Relaxed surfaces of Fe3Co4 (I4/mmm)

Miller indices refer to the conventional cell with roughly a = 2.8 Å, c = 19.9 Å. A slab's termination, or an adsorbate's site, needn't be the most stable one. Unless it was free, the lattice is the bulk crystal's, which may come from another functional.

A (107) slab (24 Co and 18 Fe atoms, net moment 95.9 μB), relaxed in r2SCAN:
42
Lattice="2.8167 0 0 -1.4083 14.013 0 0 0 24.2113" pbc="T T F"
Fe 1.408 10.034 7.037
Co 1.408 5.97 7.106
Fe 0 7.963 7.068
Fe 0 12.102 7.114
Co 0 0.062 7.244
Co 1.408 2.019 7.168
Co 0 3.985 7.181
Fe 0 6.017 9.044
Co 1.408 0.06 9.149
Co 0 2.046 9.086
Co 1.408 4.029 9.112
Fe 1.408 8.067 9.064
Fe 0 10.098 9.085
Co 1.408 12.08 9.098
Co 0 0.062 11.128
Co 1.408 2.052 11.105
Fe 0 4.05 11.097
Fe 1.408 6.088 11.09
Fe 0 8.122 11.106
Co 1.408 10.113 11.092
Co 0 12.108 11.113
Co 1.408 0.078 13.12
Fe 0 2.07 13.105
Fe 1.408 4.104 13.121
Fe 0 6.141 13.114
Co 1.408 8.14 13.107
Co 0 10.13 13.083
Co 1.408 12.097 13.098
Fe 0 0.093 15.126
Fe 1.408 2.125 15.148
Co 1.408 6.163 15.099
Co 0 8.146 15.126
Co 1.408 10.132 15.062
Co 0 12.125 15.114
Fe 0 4.175 15.168
Co 0 6.206 17.03
Co 1.408 8.173 17.043
Co 0 10.13 16.967
Fe 0 2.228 17.143
Co 1.408 4.222 17.106
Fe 1.408 12.103 17.097
Fe 1.408 0.157 17.174

A (110) slab (24 Co and 18 Fe atoms, net moment 95.7 μB), relaxed in r2SCAN:
42
Lattice="3.9834 0 0 -1.9917 9.9587 0 0 0 24.0985" pbc="T T F"
Fe 0 0 6.991
Fe 1.992 1.502 7.053
Co 0 2.913 7.149
Co 1.992 4.296 7.144
Co 0 5.663 7.144
Co 1.992 7.045 7.149
Fe 0 8.457 7.053
Fe 1.992 0 9.004
Fe 0 1.456 9.029
Fe 1.992 8.502 9.029
Co 1.992 2.868 9.055
Co 0 4.29 9.083
Co 1.992 5.669 9.083
Co 0 7.09 9.055
Fe 0 0 11.048
Fe 1.992 1.453 11.046
Fe 0 8.505 11.046
Co 0 2.86 11.055
Co 1.992 4.279 11.06
Co 0 5.68 11.06
Co 1.992 7.099 11.055
Co 1.992 2.86 13.044
Co 0 4.279 13.039
Co 1.992 5.68 13.039
Co 0 7.099 13.044
Fe 1.992 0 13.05
Fe 0 1.453 13.053
Fe 1.992 8.505 13.053
Co 0 2.868 15.044
Co 1.992 4.29 15.015
Co 0 5.669 15.015
Co 1.992 7.09 15.044
Fe 0 0 15.095
Fe 1.992 1.456 15.07
Fe 0 8.502 15.07
Co 1.992 2.913 16.949
Co 0 7.045 16.949
Fe 0 1.502 17.046
Co 0 4.296 16.954
Co 1.992 5.663 16.954
Fe 1.992 8.457 17.046
Fe 1.992 0 17.107

A (217) slab (36 Co and 27 Fe atoms, net moment 145.8 μB), relaxed in r2SCAN:
63
Lattice="6.2983 0 0 0.6298 10.891 0 0 0 23.3907" pbc="T T F"
Fe 1.148 0.95 7.09
Fe 3.101 2.578 7.146
Fe 6.212 10.169 7.146
Co 4.978 4.169 7.226
Co 0.583 5.683 7.216
Co 2.456 7.183 7.259
Co 4.346 8.648 7.269
Fe 5.072 1.524 8.142
Fe 0.648 3.149 8.174
Co 2.527 4.68 8.204
Co 4.414 6.228 8.205
Co 6.321 7.726 8.201
Co 1.888 9.29 8.218
Fe 3.783 10.821 8.182
Fe 0.626 0.449 9.373
Fe 2.525 2.03 9.355
Fe 4.407 3.619 9.389
Co 6.284 5.164 9.409
Co 1.874 6.711 9.437
Co 3.755 8.238 9.439
Co 5.659 9.791 9.384
Fe 4.411 0.955 10.536
Fe 6.304 2.545 10.527
Fe 1.894 4.139 10.525
Co 3.785 5.685 10.544
Co 5.674 7.239 10.531
Co 1.255 8.767 10.54
Co 3.145 10.311 10.534
Fe 1.89 1.466 11.694
Fe 3.779 3.06 11.695
Fe 5.668 4.653 11.697
Co 1.259 6.197 11.705
Co 3.148 7.747 11.703
Co 5.04 9.263 11.687
Co 0.631 10.813 11.685
Co 3.773 0.434 12.847
Fe 5.664 1.98 12.866
Fe 1.254 3.574 12.864
Fe 3.147 5.164 12.855
Co 5.043 6.699 12.857
Co 0.635 8.243 12.851
Co 2.514 9.772 12.859
Co 1.274 0.956 13.982
Fe 3.151 2.5 14.002
Fe 5.033 4.089 14.035
Fe 0.634 5.67 14.018
Co 2.528 7.219 14.006
Co 4.433 8.773 13.952
Co 6.314 10.299 13.954
Co 5.031 1.439 15.187
Fe 0.612 2.97 15.216
Fe 2.486 4.595 15.249
Fe 4.405 6.189 15.209
Co 6.299 7.72 15.172
Co 1.867 9.284 15.19
Co 3.774 10.782 15.186
Co 3.841 8.363 16.121
Co 5.732 9.828 16.132
Co 0.677 0.436 16.174
Co 2.58 1.951 16.165
Fe 4.457 3.541 16.245
Fe 1.976 6.841 16.244
Fe 6.41 5.169 16.301

A (1 1 14) slab (36 Co and 27 Fe atoms, net moment 145.8 μB), relaxed in r2SCAN:
63
Lattice="3.9834 0 0 0 17.1334 0 0 0 23.4736" pbc="T T F"
Fe 0 8.025 7.06
Fe 0 10.556 7.08
Co 0 5.593 7.156
Fe 0 13.077 7.205
Co 0 0.785 7.29
Co 0 3.186 7.263
Co 0 15.507 7.361
Fe 1.992 6.541 8.143
Fe 1.992 9.063 8.129
Co 1.992 1.661 8.23
Co 1.992 4.096 8.193
Fe 1.992 11.555 8.217
Co 1.992 13.974 8.27
Co 1.992 16.401 8.272
Co 0 2.462 9.447
Fe 0 4.922 9.363
Fe 0 7.414 9.358
Fe 0 9.885 9.394
Co 0 12.322 9.42
Co 0 0.035 9.478
Co 0 14.741 9.508
Fe 1.992 5.787 10.539
Co 1.992 0.872 10.606
Fe 1.992 3.311 10.556
Fe 1.992 8.27 10.555
Co 1.992 10.711 10.556
Co 1.992 13.152 10.588
Co 1.992 15.573 10.595
Fe 0 4.168 11.737
Fe 0 6.648 11.721
Co 0 9.091 11.711
Co 0 11.531 11.721
Fe 0 1.688 11.753
Co 0 13.937 11.752
Co 0 16.378 11.763
Fe 1.992 0.065 12.918
Fe 1.992 2.548 12.935
Fe 1.992 5.025 12.917
Co 1.992 7.463 12.867
Co 1.992 9.895 12.879
Co 1.992 12.317 12.885
Co 1.992 14.757 12.917
Co 0 5.873 14.027
Co 0 8.3 13.996
Co 0 10.728 13.966
Fe 0 0.922 14.115
Fe 0 3.413 14.11
Co 0 13.147 14.054
Fe 0 15.584 14.08
Co 1.992 6.675 15.244
Co 1.992 9.068 15.202
Co 1.992 11.495 15.203
Fe 1.992 1.795 15.33
Co 1.992 4.239 15.281
Fe 1.992 13.914 15.257
Fe 1.992 16.406 15.345
Co 0 9.962 16.113
Co 0 5.15 16.21
Co 0 7.551 16.184
Co 0 2.743 16.318
Fe 0 12.392 16.269
Fe 0 0.311 16.414
Fe 0 14.913 16.393

A (105) slab (20 Co and 15 Fe atoms, net moment 80.1 μB), relaxed in r2SCAN with the first 13 atoms held:
35
Lattice="2.8167 0 0 -1.4083 12.1968 0 0 0 25.3363" pbc="T T F"
Co 1.408 2.692 10.698
Co 0 0.723 11.031
Fe 0 10.955 11.367
Fe 1.408 8.944 11.67
Fe 0 6.933 11.973
Co 1.408 4.969 12.308
Co 0 3 12.641
Co 1.408 1.065 12.998
Co 1.408 11.294 13.331
Fe 0 9.329 13.667
Fe 1.408 7.318 13.97
Fe 0 5.307 14.272
Co 1.408 3.342 14.608
Fe 0 0.155 7.174
Fe 0 10.235 7.408
Co 1.408 8.228 7.746
Co 0 6.252 8.128
Co 1.408 4.275 8.444
Co 0 2.313 8.669
Fe 1.408 0.397 9.1
Fe 1.408 10.581 9.363
Fe 0 8.554 9.648
Co 1.408 6.596 10.024
Co 0 4.63 10.302
Co 0 1.375 14.937
Co 0 11.627 15.33
Co 1.408 9.67 15.611
Fe 0 7.709 15.965
Fe 1.408 5.67 16.28
Fe 0 3.663 16.641
Co 1.408 1.694 16.802
Co 1.408 11.959 17.218
Co 0 10.006 17.515
Co 1.408 8.037 17.866
Fe 0 6.096 18.165

A (109) slab (24 Co and 18 Fe atoms, net moment 95.7 μB), relaxed in r2SCAN:
42
Lattice="2.8167 0 0 -1.4083 16.1194 0 0 0 24.3707" pbc="T T F"
Co 0 3.386 7.221
Co 1.408 5.358 7.409
Fe 0 7.379 7.56
Fe 1.408 9.453 7.79
Fe 0 11.503 8.099
Co 1.408 13.473 8.478
Co 0 15.465 8.67
Co 0 1.313 8.766
Co 1.408 3.242 9.091
Fe 0 5.232 9.319
Fe 1.408 7.258 9.557
Fe 0 9.275 9.818
Co 1.408 11.247 10.058
Co 0 13.223 10.35
Co 1.408 15.188 10.563
Co 1.408 1.046 10.759
Fe 0 3.025 11.051
Fe 1.408 5.052 11.329
Fe 0 7.071 11.603
Co 1.408 9.044 11.813
Co 0 11.022 12.055
Co 1.408 12.973 12.315
Co 0 14.951 12.558
Fe 0 0.805 12.768
Fe 1.408 2.824 13.042
Fe 0 4.85 13.319
Co 1.408 6.83 13.612
Co 0 8.807 13.808
Co 1.408 10.771 14.021
Co 0 12.748 14.313
Fe 1.408 14.72 14.553
Fe 1.408 0.617 14.813
Fe 0 2.644 15.052
Co 1.408 4.633 15.279
Co 0 6.562 15.604
Co 1.408 8.53 15.701
Co 0 10.522 15.893
Fe 1.408 12.492 16.272
Fe 0 14.541 16.58
Fe 0 0.496 16.811
Co 1.408 2.517 16.961
Co 0 4.489 17.149

A (215) slab (36 Co and 27 Fe atoms, net moment 145.1 μB), relaxed in r2SCAN with the first 23 atoms held:
63
Lattice="6.2983 0 0 -3.1492 10.4447 0 0 0 24.7912" pbc="T T F"
Fe 0 9.995 10.515
Fe 5.039 1.139 10.673
Fe 0.63 2.728 10.831
Co 2.519 4.263 11.007
Co 4.409 5.802 11.181
Co 0 7.302 11.367
Co 1.889 8.84 11.541
Fe -2.519 10.375 11.716
Fe 2.519 1.519 11.874
Fe 4.409 3.108 12.032
Co 0 4.643 12.208
Co 1.889 6.181 12.382
Co 3.779 7.681 12.568
Co -0.63 9.22 12.742
Fe 4.409 0.31 12.917
Fe 0 1.899 13.075
Fe 1.889 3.488 13.233
Co 3.779 5.023 13.409
Co -0.63 6.561 13.583
Co 1.26 8.061 13.769
Co 3.149 9.6 13.943
Fe 1.889 0.69 14.118
Fe 3.779 2.279 14.276
Fe 2.993 10.292 7.145
Fe 1.834 1.496 7.321
Co 3.715 3.088 7.558
Co -0.674 4.623 7.718
Co 1.221 6.144 7.917
Co 3.098 7.708 8.015
Fe -1.283 9.226 8.117
Fe 3.815 0.329 8.227
Fe 5.672 1.957 8.389
Co 1.259 3.507 8.578
Co 3.146 5.052 8.734
Co -1.287 6.583 8.873
Co 0.6 8.093 9.125
Fe 2.51 9.59 9.331
Fe 1.256 0.742 9.46
Fe 3.14 2.33 9.645
Co 5.023 3.866 9.819
Co 0.599 5.411 10.009
Co 2.512 6.922 10.157
Co -1.874 8.457 10.339
Fe -0.641 3.865 14.445
Co 1.255 5.397 14.62
Co 3.162 6.938 14.767
Co -1.243 8.456 14.94
Co 0.646 9.996 15.126
Fe 5.68 1.081 15.303
Fe 1.264 2.672 15.488
Fe 3.141 4.242 15.686
Co -1.255 5.756 15.843
Co 0.611 7.299 16.04
Co 2.518 8.807 16.204
Co -1.885 10.354 16.364
Fe 3.156 1.472 16.529
Fe 5.059 3.069 16.711
Fe 0.678 4.641 16.806
Co 2.552 6.267 16.871
Co -1.83 7.741 17.04
Co 0.04 9.244 17.237
Co 5.081 0.314 17.39
Fe 0.669 1.865 17.604

A (105) slab (40 Co and 30 Fe atoms, net moment 160.3 μB), relaxed in r2SCAN with the first 28 atoms held:
70
Lattice="2.8167 0 0 0 24.3936 0 0 0 25.6392" pbc="T T F"
Co 1.408 2.691 10.698
Co 0 14.888 10.698
Co 0 0.723 11.031
Co 1.408 12.92 11.031
Fe 0 10.955 11.367
Fe 1.408 23.152 11.367
Fe 1.408 8.944 11.67
Fe 0 21.141 11.67
Fe 0 6.933 11.973
Fe 1.408 19.13 11.973
Co 1.408 4.968 12.308
Co 0 17.165 12.308
Co 0 3 12.641
Co 1.408 15.197 12.641
Co 1.408 1.065 12.998
Co 0 13.262 12.998
Co 1.408 11.294 13.331
Co 0 23.491 13.331
Fe 0 9.329 13.667
Fe 1.408 21.526 13.667
Fe 1.408 7.318 13.97
Fe 0 19.515 13.97
Fe 0 5.307 14.272
Fe 1.408 17.504 14.272
Co 1.408 3.342 14.608
Co 0 15.539 14.608
Co 0 1.374 14.941
Co 1.408 13.571 14.941
Fe 0 0.167 7.169
Fe 1.408 22.445 7.401
Fe 0 10.154 7.478
Co 0 20.441 7.746
Co 1.408 8.212 7.776
Co 0 6.232 8.136
Co 1.408 18.479 8.119
Co 1.408 4.261 8.444
Co 0 16.522 8.417
Co 0 2.308 8.675
Co 1.408 14.584 8.834
Fe 0 12.604 9.004
Fe 1.408 0.397 9.098
Fe 1.408 10.59 9.361
Fe 0 22.784 9.362
Fe 0 8.546 9.674
Fe 1.408 20.765 9.651
Co 1.408 6.583 10.032
Co 0 18.806 10.02
Co 0 4.626 10.303
Co 1.408 16.842 10.307
Co 0 11.617 15.332
Co 1.408 23.833 15.336
Co 1.408 9.653 15.619
Co 0 21.876 15.607
Fe 0 7.695 15.989
Fe 1.408 19.913 15.965
Fe 1.408 5.675 16.277
Fe 0 17.869 16.278
Fe 0 3.669 16.541
Fe 1.408 15.855 16.635
Co 0 13.875 16.805
Co 1.408 1.758 16.964
Co 1.408 11.937 17.222
Co 0 24.198 17.196
Co 0 9.98 17.52
Co 1.408 22.227 17.504
Co 1.408 8.018 17.894
Co 0 20.247 17.863
Fe 0 6.014 18.238
Fe 1.408 18.306 18.161
Fe 1.408 3.898 18.47

A (219) slab (40 Co and 30 Fe atoms, net moment 161.7 μB), relaxed in r2SCAN:
70
Lattice="6.2983 0 0 -1.8895 11.4589 0 0 0 24.9551" pbc="T T F"
Co 4.389 6.522 7.275
Co 2.456 5.022 7.386
Fe 0.587 3.419 7.46
Fe 4.924 1.799 7.577
Fe 3.055 0.14 7.779
Co -0.713 10.1 8.045
Co 3.706 8.671 8.152
Co 0.031 5.596 8.338
Co 1.885 7.15 8.26
Fe 4.427 4.11 8.42
Fe 2.558 2.474 8.559
Fe 0.633 0.896 8.759
Co 3.145 10.846 8.932
Co -0.613 7.775 9.114
Co 1.268 9.289 9.079
Co 3.77 6.225 9.457
Fe 1.897 4.669 9.594
Fe 0.007 3.098 9.716
Fe 4.404 1.531 9.891
Co 0.621 11.451 10.05
Co -1.282 9.897 10.253
Co 3.13 8.4 10.393
Co 1.242 6.864 10.525
Fe -0.621 5.325 10.661
Fe 3.79 3.73 10.824
Fe 1.894 2.145 11.003
Co -0.002 0.617 11.15
Co 2.513 10.539 11.294
Co 0.628 9.026 11.432
Co 5.042 7.491 11.585
Fe 3.145 5.945 11.77
Fe 1.259 4.356 11.941
Fe 5.676 2.766 12.098
Co 3.784 1.233 12.247
Co 0.003 11.156 12.399
Co 4.406 9.65 12.556
Co 2.515 8.114 12.708
Fe 0.623 6.581 12.857
Fe 5.039 4.991 13.014
Fe 3.154 3.402 13.185
Co 1.256 1.856 13.37
Co 5.67 0.321 13.523
Co 1.896 10.267 13.661
Co 0.002 8.73 13.805
Fe 4.404 7.202 13.952
Fe 2.508 5.617 14.131
Fe 0.621 4.022 14.294
Co 5.056 2.483 14.43
Co 3.168 0.947 14.563
Co -0.608 10.909 14.702
Co 3.788 9.355 14.905
Fe 1.894 7.816 15.064
Fe -0.007 6.249 15.239
Fe 4.401 4.678 15.361
Co 2.528 3.122 15.498
Co 0.613 1.571 15.841
Co 5.03 0.058 15.876
Co 1.264 9.96 16.023
Fe -0.633 8.451 16.196
Fe 3.74 6.873 16.396
Fe 1.871 5.237 16.535
Co -0.031 3.751 16.617
Co 4.414 2.197 16.695
Co 2.592 0.676 16.803
Co -1.176 10.705 16.91
Fe 3.243 9.207 17.176
Fe 1.374 7.548 17.378
Fe -0.587 5.928 17.495
Co 3.842 4.325 17.569
Co 1.909 2.825 17.68

A (215) slab (36 Co and 27 Fe atoms, net moment 145.3 μB), relaxed in r2SCAN with the first 23 atoms held:
63
Lattice="6.2983 0 0 -3.1492 10.4447 0 0 0 24.7742" pbc="T T F"
Co 3.149 9.6 10.498
Fe 1.889 0.69 10.673
Fe 3.779 2.279 10.831
Fe -0.63 3.868 10.989
Co 1.26 5.402 11.165
Co 3.149 6.941 11.339
Co -1.26 8.441 11.525
Co 0.63 9.98 11.699
Fe 5.668 1.07 11.874
Fe 1.26 2.659 12.032
Fe 3.149 4.247 12.191
Co -1.26 5.782 12.366
Co 0.63 7.321 12.54
Co 2.519 8.821 12.726
Co -1.889 10.36 12.9
Fe 3.149 1.45 13.075
Fe 5.039 3.038 13.233
Fe 0.63 4.627 13.392
Co 2.519 6.162 13.567
Co -1.889 7.701 13.741
Co 0 9.201 13.927
Co 5.039 0.295 14.101
Fe 0.63 1.829 14.276
Fe 4.898 1.033 7.242
Fe -0.105 9.783 7.189
Fe 0.578 2.658 7.463
Co 2.463 4.238 7.713
Co 4.367 5.765 7.857
Co -0.068 7.29 8.03
Co 1.849 8.837 8.189
Fe -2.536 10.351 8.239
Fe 2.535 1.499 8.359
Fe 4.42 3.123 8.559
Co 0.002 4.65 8.733
Co 1.88 6.204 8.881
Co 3.776 7.697 9.044
Co -0.663 9.212 9.326
Fe 4.394 0.304 9.471
Fe -0.003 1.882 9.605
Fe 1.882 3.471 9.798
Co 3.763 5.014 9.975
Co -0.642 6.554 10.161
Co 1.262 8.054 10.328
Fe 2.506 3.428 14.455
Fe 4.409 4.993 14.621
Co 0.003 6.538 14.781
Co 1.906 8.09 14.913
Co -2.501 9.605 15.107
Co 2.54 0.687 15.278
Fe 4.429 2.218 15.459
Fe -0.019 3.789 15.731
Fe 1.878 5.378 15.856
Co 3.78 6.907 15.993
Co -0.647 8.447 16.201
Co 1.276 9.951 16.356
Co 0.033 1.048 16.475
Fe 1.932 2.586 16.663
Fe 3.84 4.165 16.841
Fe -0.568 5.893 16.964
Co 1.324 7.429 17.019
Co 3.232 8.884 17.209
Co -1.18 10.396 17.406
Co 3.879 1.485 17.536

A (001) slab (8 Co and 6 Fe atoms, net moment 31.7 μB), relaxed in r2SCAN with the first 7 atoms held:
14
Lattice="2.8167 0 0 0 2.8167 0 0 0 32.6427" pbc="T T F"
Fe 0 0 12.736
Fe 1.408 1.408 14.203
Co 0 0 15.614
Co 1.408 1.408 17.029
Co 0 0 18.403
Co 1.408 1.408 19.817
Fe 0 0 21.228
Co 0 0 7.138
Co 1.408 1.408 8.379
Co 0 0 9.853
Fe 1.408 1.408 11.25
Fe 1.408 1.408 22.695
Fe 0 0 24.234
Co 1.408 1.408 25.527

A (211) slab (36 Co and 27 Fe atoms, net moment 144.8 μB), relaxed in r2SCAN:
63
Lattice="6.2983 0 0 1.8895 9.9786 0 0 0 25.2692" pbc="T T F"
Fe 3.728 8.441 7.139
Co 3.724 5.742 7.39
Co 3.754 2.953 7.541
Fe 3.701 0.092 7.587
Co 5.61 7.166 7.891
Fe 5.63 1.601 8.123
Co 5.577 4.404 8.051
Fe 7.544 8.624 8.263
Co 1.274 5.812 8.501
Co 1.239 3.038 8.696
Fe 1.269 0.177 8.772
Co 3.116 7.283 9.056
Co 3.127 4.464 9.226
Fe 3.131 1.664 9.383
Fe 5.029 8.735 9.57
Co 5.025 5.905 9.808
Co 5.042 3.09 9.958
Fe 5.046 0.235 10.069
Co 6.932 7.345 10.273
Co 6.929 4.555 10.443
Fe 0.639 1.737 10.625
Fe 2.514 8.805 10.838
Co 2.508 5.97 11.042
Co 2.518 3.186 11.216
Fe 2.511 0.322 11.377
Co 4.4 7.443 11.559
Co 4.411 4.629 11.748
Fe 4.41 1.806 11.907
Fe 6.298 8.882 12.087
Co 6.304 6.067 12.268
Co 6.305 3.259 12.453
Fe 6.298 0.398 12.635
Co 1.883 7.515 12.817
Co 1.883 4.707 13.001
Fe 1.89 1.891 13.182
Fe 3.778 8.968 13.362
Co 3.777 6.144 13.521
Co 3.788 3.33 13.71
Fe 3.788 0.473 13.892
Co 5.67 7.588 14.053
Co 5.68 4.804 14.227
Fe 5.674 1.969 14.431
Fe 7.549 9.036 14.644
Co 1.258 6.219 14.826
Co 1.256 3.429 14.997
Fe 1.252 0.56 15.201
Co 3.146 7.683 15.311
Co 3.163 4.868 15.461
Fe 3.159 2.039 15.699
Fe 5.057 9.11 15.886
Co 5.061 6.31 16.043
Co 5.072 3.491 16.213
Fe 5.03 0.618 16.497
Co 6.949 7.736 16.574
Co 6.914 4.961 16.768
Fe 0.644 2.149 17.007
Fe 2.558 9.172 17.147
Co 2.611 6.37 17.218
Co 2.577 3.608 17.379
Fe 2.597 0.703 17.682
Co 4.434 7.821 17.728
Co 4.464 5.032 17.879
Fe 4.459 2.333 18.13
